Relaxed crystal structures

SrPt2B2C (I4/mmm), relaxed in r2SCAN:
{"group": "I4/mmm", "cell": {"a": 3.912, "c": 10.551}, "sites": [["Sr", "2a", 0, 0, 0], ["Pt", "4d", 0, 0.5, 0.25], ["B", "4e", 0, 0, 0.3606], ["C", "2b", 0, 0, 0.5]]}

NdPt2B2C (I4/mmm), relaxed in r2SCAN:
{"group": "I4/mmm", "cell": {"a": 3.839, "c": 10.771}, "sites": [["Nd", "2a", 0, 0, 0], ["Pt", "4d", 0, 0.5, 0.25], ["B", "4e", 0, 0, 0.3625], ["C", "2b", 0, 0, 0.5]]}

SmPt2B2C (I4/mmm), relaxed in r2SCAN:
{"group": "I4/mmm", "cell": {"a": 3.809, "c": 10.789}, "sites": [["Sm", "2a", 0, 0, 0], ["Pt", "4d", 0, 0.5, 0.25], ["B", "4e", 0, 0, 0.3631], ["C", "2b", 0, 0, 0.5]]}

LaCu2Be2C (I4/mmm), relaxed in r2SCAN:
{"group": "I4/mmm", "cell": {"a": 3.929, "c": 10.758}, "sites": [["La", "2a", 0, 0, 0], ["Cu", "4d", 0, 0.5, 0.25], ["Be", "4e", 0, 0, 0.3471], ["C", "2b", 0, 0, 0.5]]}

PmPt2B2C (I4/mmm), relaxed in r2SCAN:
{"group": "I4/mmm", "cell": {"a": 3.823, "c": 10.781}, "sites": [["Pm", "2a", 0, 0, 0], ["Pt", "4d", 0, 0.5, 0.25], ["B", "4e", 0, 0, 0.3628], ["C", "2b", 0, 0, 0.5]]}

PmPt2B2C (P4/mmm), relaxed in r2SCAN:
{"group": "P4/mmm", "cell": {"a": 3.807, "c": 5.459}, "sites": [["Pm", "1a", 0, 0, 0], ["Pt", "2e", 0, 0.5, 0.5], ["B", "2h", 0.5, 0.5, 0.2677], ["C", "1c", 0.5, 0.5, 0]]}

PmPt2B2C (I4/mmm), relaxed in r2SCAN:
{"group": "I4/mmm", "cell": {"a": 3.815, "c": 21.702}, "sites": [["Pm", "4e", 0, 0, 0.3801], ["Pt", "4c", 0, 0.5, 0], ["Pt", "4d", 0, 0.5, 0.25], ["B", "4e", 0, 0, 0.0598], ["B", "4e", 0, 0, 0.1956], ["C", "4e", 0, 0, 0.1279]]}
